Relaxed surfaces of SnZr4C4Hf2Pb2 (P-6m2)

Miller indices refer to the conventional cell with roughly a = 3.3 Å, c = 23.1 Å. A slab's termination, or an adsorbate's site, needn't be the most stable one. Unless it was free, the lattice is the bulk crystal's, which may come from another functional.

A (0001) slab (4 C, 2 Hf, 2 Pb, 1 Sn and 4 Zr atoms), relaxed in PBEsol:
13
Lattice="3.3299 0 0 -1.665 2.8838 0 0 0 34.9907" pbc="T T F"
Pb 0 0 7.34
Zr 1.665 0.961 10.03
C 0 1.923 11.2
Hf 0 0 12.556
C 1.665 0.961 13.899
Zr 0 1.923 15.079
Sn 0 0 17.495
Zr 0 1.923 19.912
C 1.665 0.961 21.091
Hf 0 0 22.435
C 0 1.923 23.791
Zr 1.665 0.961 24.961
Pb 0 0 27.65

A (10-10) slab (16 C, 8 Hf, 8 Pb, 4 Sn and 16 Zr atoms), relaxed in PBEsol with the first 26 atoms held:
52
Lattice="3.3299 0 0 0 23.121 0 0 0 29.419" pbc="T T F"
C 1.665 3.595 12.306
Zr 1.665 7.464 12.306
Zr 1.665 15.657 12.306
C 1.665 19.526 12.306
Sn 0 0 13.268
Hf 0 4.94 13.268
Pb 0 9.995 13.268
Pb 0 13.126 13.268
Hf 0 18.181 13.268
Zr 1.665 2.413 14.229
C 1.665 6.288 14.229
C 1.665 16.833 14.229
Zr 1.665 20.708 14.229
C 0 3.595 15.19
Zr 0 7.464 15.19
Zr 0 15.657 15.19
C 0 19.526 15.19
Sn 1.665 0 16.151
Hf 1.665 4.94 16.151
Pb 1.665 9.995 16.151
Pb 1.665 13.126 16.151
Hf 1.665 18.181 16.151
Zr 0 2.413 17.113
C 0 6.288 17.113
C 0 16.833 17.113
Zr 0 20.708 17.113
Sn 0 0 7.531
Zr 1.665 2.435 8.614
Zr 1.665 20.686 8.614
C 0 3.643 9.426
C 0 19.478 9.426
Sn 1.665 0 10.349
Hf 1.665 4.901 10.522
Hf 1.665 18.22 10.522
Zr 0 2.38 11.383
C 0 6.312 11.36
C 0 16.809 11.36
Zr 0 20.741 11.383
Zr 1.665 7.521 18.039
Zr 1.665 15.6 18.039
C 1.665 3.579 18.067
C 1.665 19.542 18.067
Hf 0 4.982 18.891
Hf 0 18.139 18.891
Pb 0 10.013 19.124
Pb 0 13.108 19.124
C 1.665 6.253 19.996
C 1.665 16.868 19.996
Zr 0 7.433 20.82
Zr 0 15.688 20.82
Pb 1.665 9.942 22.025
Pb 1.665 13.179 22.025

A (10-11) slab (16 C, 8 Hf, 8 Pb, 4 Sn and 16 Zr atoms), relaxed in PBEsol with the first 31 atoms held:
52
Lattice="3.3299 0 0 1.665 23.3002 0 0 0 30.5453" pbc="T T F"
C 3.33 19.138 11.824
Pb 1.665 12.668 11.986
C 3.33 5.764 12.094
Hf 1.665 17.684 12.612
C 1.665 2.973 12.714
Zr 1.665 6.812 13.193
Sn 1.665 22.586 13.223
C 3.33 16.228 13.399
Hf 3.33 4.188 13.835
Zr 3.33 20.073 13.878
Zr 1.665 14.941 14.207
Zr 1.665 1.562 14.476
Pb 3.33 9.205 14.46
C 1.665 18.781 14.686
Pb 3.33 12.311 14.848
C 1.665 5.407 14.955
Hf 3.33 17.327 15.473
C 3.33 2.616 15.576
Zr 3.33 6.455 16.055
Sn 3.33 22.229 16.085
C 1.665 15.871 16.261
Hf 1.665 3.831 16.696
Zr 1.665 19.716 16.74
Zr 3.33 14.584 17.069
Zr 3.33 1.205 17.337
Pb 1.665 8.848 17.322
C 3.33 18.424 17.548
Pb 1.665 11.954 17.709
C 3.33 5.05 17.817
Hf 1.665 16.97 18.335
C 1.665 2.259 18.438
Sn 3.33 0.009 7.522
Zr 3.33 20.772 8.3
Zr 1.665 2.276 8.9
C 1.665 19.475 8.958
C 3.33 3.366 9.861
Hf 3.33 18.093 9.882
Sn 3.33 22.954 10.328
C 1.665 16.602 10.536
Hf 1.665 4.486 11.101
Zr 1.665 20.467 11.063
Zr 3.33 15.343 11.328
Zr 3.33 1.881 11.648
Zr 1.665 6.176 18.9
C 3.33 15.573 19.195
Hf 3.33 3.525 19.401
Zr 1.665 14.268 19.823
Pb 3.33 8.526 20.437
C 1.665 4.637 20.629
Pb 3.33 11.687 20.687
Zr 3.33 5.636 21.65
Pb 1.665 7.852 23.3

A (20-23) slab (32 C, 16 Hf, 16 Pb, 8 Sn and 32 Zr atoms), relaxed in PBEsol with the first 62 atoms held:
104
Lattice="3.3299 0 0 1.665 47.0444 0 0 0 30.1983" pbc="T T F"
Zr 1.665 24.922 11.752
Sn 1.665 45.984 11.781
Zr 1.665 6.453 12.208
Pb 3.33 32.552 12.201
Hf 1.665 17.341 12.289
Zr 1.665 38.293 12.298
Zr 3.33 43.435 12.282
C 1.665 28.731 12.464
Hf 3.33 3.795 12.689
Pb 3.33 35.628 12.777
C 3.33 25.907 12.914
C 3.33 15.839 12.986
C 1.665 42.096 13.009
Zr 1.665 1.135 13.169
Sn 1.665 22.196 13.198
Pb 3.33 8.764 13.619
Zr 3.33 29.71 13.626
Zr 1.665 14.506 13.715
Zr 3.33 19.648 13.699
Hf 3.33 40.598 13.707
C 1.665 4.943 13.882
Hf 1.665 27.052 14.106
Pb 3.33 11.841 14.194
C 3.33 2.12 14.331
C 1.665 18.309 14.426
C 1.665 39.096 14.404
Zr 3.33 24.392 14.587
Sn 3.33 45.453 14.615
Zr 3.33 5.923 15.043
Pb 1.665 32.021 15.036
Hf 3.33 16.81 15.124
Zr 3.33 37.763 15.132
Zr 1.665 42.905 15.116
C 3.33 28.2 15.299
Hf 1.665 3.265 15.524
Pb 1.665 35.098 15.612
C 1.665 25.377 15.749
C 1.665 15.309 15.821
C 3.33 41.566 15.844
Zr 3.33 0.604 16.004
Sn 3.33 21.666 16.033
Pb 1.665 8.234 16.453
Zr 3.33 13.975 16.55
Zr 1.665 19.117 16.534
Zr 1.665 29.18 16.46
Hf 1.665 40.067 16.541
C 3.33 4.413 16.716
Hf 3.33 26.522 16.941
Pb 1.665 11.311 17.029
C 1.665 1.589 17.166
C 3.33 38.566 17.238
C 3.33 17.779 17.261
Zr 1.665 23.861 17.421
Sn 1.665 44.923 17.45
Zr 1.665 5.393 17.878
Pb 3.33 31.491 17.871
Hf 1.665 16.28 17.959
Zr 1.665 37.232 17.967
Zr 3.33 42.374 17.951
C 1.665 27.67 18.134
Hf 3.33 2.734 18.358
Pb 3.33 34.568 18.446
Zr 1.665 2.217 7.75
C 3.33 3.238 8.68
Sn 3.33 46.421 8.742
Zr 3.33 25.51 9.141
Zr 1.665 43.901 9.557
Hf 1.665 4.263 10.014
C 1.665 26.53 10.069
C 3.33 42.568 10.137
Sn 3.33 22.674 10.154
Zr 3.33 1.604 10.36
Zr 1.665 20.155 10.96
Hf 1.665 41.126 11.006
C 3.33 5.494 11.074
Hf 3.33 27.548 11.415
C 1.665 2.649 11.517
C 3.33 18.795 11.508
C 3.33 39.595 11.571
C 3.33 14.78 18.639
C 3.33 24.868 18.553
C 1.665 41.066 18.677
Sn 1.665 21.162 18.912
Hf 3.33 39.553 19.229
Zr 1.665 13.386 19.326
Zr 3.33 28.735 19.271
Pb 3.33 7.679 19.353
Zr 3.33 18.548 19.377
C 1.665 3.813 19.612
Hf 1.665 26.046 19.613
Pb 3.33 10.724 19.937
C 1.665 17.233 20.101
C 1.665 38.122 20.099
Zr 3.33 4.863 20.618
Hf 3.33 15.707 20.64
Zr 3.33 36.815 20.686
C 3.33 27.089 20.938
Pb 1.665 30.983 21.034
Pb 1.665 34.182 21.361
C 1.665 14.25 21.49
Zr 1.665 28.084 21.893
Zr 3.33 12.941 22.077
Pb 1.665 7.11 22.209
Pb 1.665 10.265 22.809

A (20-21) slab (32 C, 16 Hf, 16 Pb, 8 Sn and 32 Zr atoms), relaxed in PBEsol with the first 57 atoms held:
104
Lattice="3.3299 0 0 1.665 46.3319 0 0 0 29.7357" pbc="T T F"
Zr 3.33 25.245 11.817
Hf 1.665 41.042 11.839
C 3.33 29.113 12.058
Sn 1.665 45.973 12.147
Zr 1.665 15.327 12.162
C 1.665 19.189 12.403
Hf 3.33 4.571 12.454
C 3.33 39.637 12.715
Pb 3.33 9.617 12.769
C 1.665 26.365 12.85
Pb 3.33 12.741 12.964
Zr 3.33 43.505 12.956
Zr 1.665 30.227 13.091
Zr 1.665 1.99 13.256
Hf 3.33 17.787 13.278
C 1.665 5.857 13.498
Sn 3.33 22.717 13.586
Zr 1.665 38.403 13.601
C 1.665 42.265 13.842
Hf 3.33 27.648 13.893
C 1.665 16.382 14.154
Pb 3.33 32.693 14.208
C 3.33 3.11 14.289
Zr 1.665 20.249 14.395
Pb 3.33 35.817 14.403
Zr 3.33 6.971 14.53
Zr 1.665 25.066 14.696
Hf 3.33 40.863 14.718
C 1.665 28.933 14.937
Zr 3.33 15.148 15.04
Sn 3.33 45.793 15.025
Hf 1.665 4.392 15.333
C 3.33 19.009 15.281
Pb 1.665 9.437 15.647
C 1.665 39.458 15.593
C 3.33 26.186 15.729
Pb 1.665 12.562 15.842
Zr 1.665 43.325 15.834
Zr 3.33 30.047 15.969
Zr 3.33 1.81 16.135
Hf 1.665 17.607 16.157
C 3.33 5.677 16.376
Sn 1.665 22.538 16.464
Zr 3.33 38.224 16.479
C 3.33 42.086 16.72
Hf 1.665 27.468 16.772
C 3.33 16.202 17.032
Pb 1.665 32.514 17.086
C 1.665 2.93 17.168
Zr 3.33 20.069 17.273
Pb 1.665 35.638 17.281
Zr 1.665 6.792 17.408
Zr 3.33 24.886 17.574
Hf 1.665 40.683 17.596
C 3.33 28.754 17.815
Zr 1.665 14.968 17.918
Sn 1.665 45.614 17.903
Zr 1.665 2.405 7.734
Sn 3.33 23.08 7.859
C 3.33 3.526 8.539
Zr 1.665 20.585 8.794
Zr 1.665 25.449 9.072
Sn 3.33 46.049 9.072
C 3.33 19.325 9.526
Hf 1.665 4.702 9.736
C 3.33 26.606 9.957
Zr 1.665 43.672 10.175
Zr 3.33 2.109 10.409
Hf 1.665 18 10.54
C 3.33 6.052 10.635
Sn 1.665 22.912 10.671
C 3.33 42.392 10.895
Hf 1.665 27.796 11.14
C 3.33 16.538 11.289
Pb 1.665 32.92 11.328
C 1.665 3.288 11.43
Pb 1.665 35.96 11.508
Zr 1.665 7.139 11.639
Zr 3.33 20.462 11.557
Hf 3.33 4.234 18.075
C 1.665 18.857 18.156
C 3.33 39.286 18.446
Pb 3.33 9.249 18.611
C 1.665 25.976 18.586
Zr 3.33 43.131 18.705
Pb 3.33 12.379 18.807
Zr 1.665 29.919 18.831
Hf 3.33 17.419 18.896
C 1.665 5.435 19.276
Zr 1.665 37.997 19.324
Hf 3.33 27.305 19.48
C 1.665 41.928 19.581
C 1.665 16.095 19.939
Zr 3.33 6.557 20.168
Pb 3.33 32.289 20.304
Hf 3.33 40.501 20.294
Pb 3.33 35.458 20.486
Zr 3.33 14.866 20.683
C 1.665 28.464 20.674
C 1.665 39.198 21.336
Pb 1.665 9.015 21.497
Zr 3.33 29.542 21.533
Pb 1.665 12.261 21.699
Zr 3.33 38.023 22.053

A (11-20) slab (28 C, 14 Hf, 14 Pb, 7 Sn and 28 Zr atoms), relaxed in PBEsol:
91
Lattice="5.7676 0 0 0 23.121 0 0 0 24.9898" pbc="T T F"
Pb 2.714 10.003 7.373
Pb 2.714 13.118 7.373
Zr 0.761 7.413 7.549
Zr 0.761 15.708 7.549
Sn 3.178 0 7.591
Zr 5.013 2.505 7.555
Zr 5.013 20.616 7.555
C 1.044 3.614 7.654
Hf 2.879 4.978 7.718
C 4.73 6.319 7.652
C 4.73 16.802 7.652
Hf 2.879 18.143 7.718
C 1.044 19.507 7.654
Sn 0.139 0 8.897
Pb 5.678 10.008 8.878
Pb 5.678 13.113 8.878
C 3.881 3.634 9.139
C 1.903 6.312 9.146
C 1.903 16.809 9.146
C 3.881 19.487 9.139
Zr 1.968 2.403 9.155
Hf 0.006 4.966 9.212
Zr 3.832 7.534 9.167
Zr 3.832 15.587 9.167
Hf 0.006 18.155 9.212
Zr 1.968 20.718 9.155
Pb 2.813 10.045 10.72
Pb 2.813 13.076 10.72
Sn 2.931 0 10.838
Zr 4.843 2.416 10.818
Zr 0.939 7.518 10.815
Zr 0.939 15.603 10.815
Zr 4.843 20.705 10.818
C 0.986 3.603 10.853
Hf 2.892 4.971 10.85
C 4.791 6.339 10.859
C 4.791 16.782 10.859
Hf 2.892 18.15 10.85
C 0.986 19.518 10.853
Sn 0.02 0 12.495
Zr 1.948 2.43 12.495
C 3.878 3.587 12.495
Hf 0.005 4.971 12.495
C 1.904 6.359 12.495
Zr 3.822 7.524 12.495
Pb 5.727 10.026 12.495
Pb 5.727 13.095 12.495
Zr 3.822 15.597 12.495
C 1.904 16.762 12.495
Hf 0.005 18.15 12.495
C 3.878 19.534 12.495
Zr 1.948 20.691 12.495
C 0.986 3.603 14.137
Hf 2.892 4.971 14.139
C 4.791 6.339 14.131
C 4.791 16.782 14.131
Hf 2.892 18.15 14.139
C 0.986 19.518 14.137
Sn 2.931 0 14.152
Zr 4.843 2.416 14.172
Zr 0.939 7.518 14.175
Zr 0.939 15.603 14.175
Zr 4.843 20.705 14.172
Pb 2.813 10.045 14.27
Pb 2.813 13.076 14.27
Zr 1.968 2.403 15.835
Hf 0.006 4.966 15.778
C 1.903 6.312 15.844
Zr 3.832 7.534 15.823
Zr 3.832 15.587 15.823
C 1.903 16.809 15.844
Hf 0.006 18.155 15.778
Zr 1.968 20.718 15.835
C 3.881 3.634 15.85
C 3.881 19.487 15.85
Sn 0.139 0 16.092
Pb 5.678 10.008 16.112
Pb 5.678 13.113 16.112
C 1.044 3.614 17.335
Hf 2.879 4.978 17.271
C 4.73 6.319 17.338
C 4.73 16.802 17.338
Hf 2.879 18.143 17.271
C 1.044 19.507 17.335
Sn 3.178 0 17.399
Zr 5.013 2.505 17.434
Zr 0.761 7.413 17.441
Zr 0.761 15.708 17.441
Zr 5.013 20.616 17.434
Pb 2.714 10.003 17.617
Pb 2.714 13.118 17.617
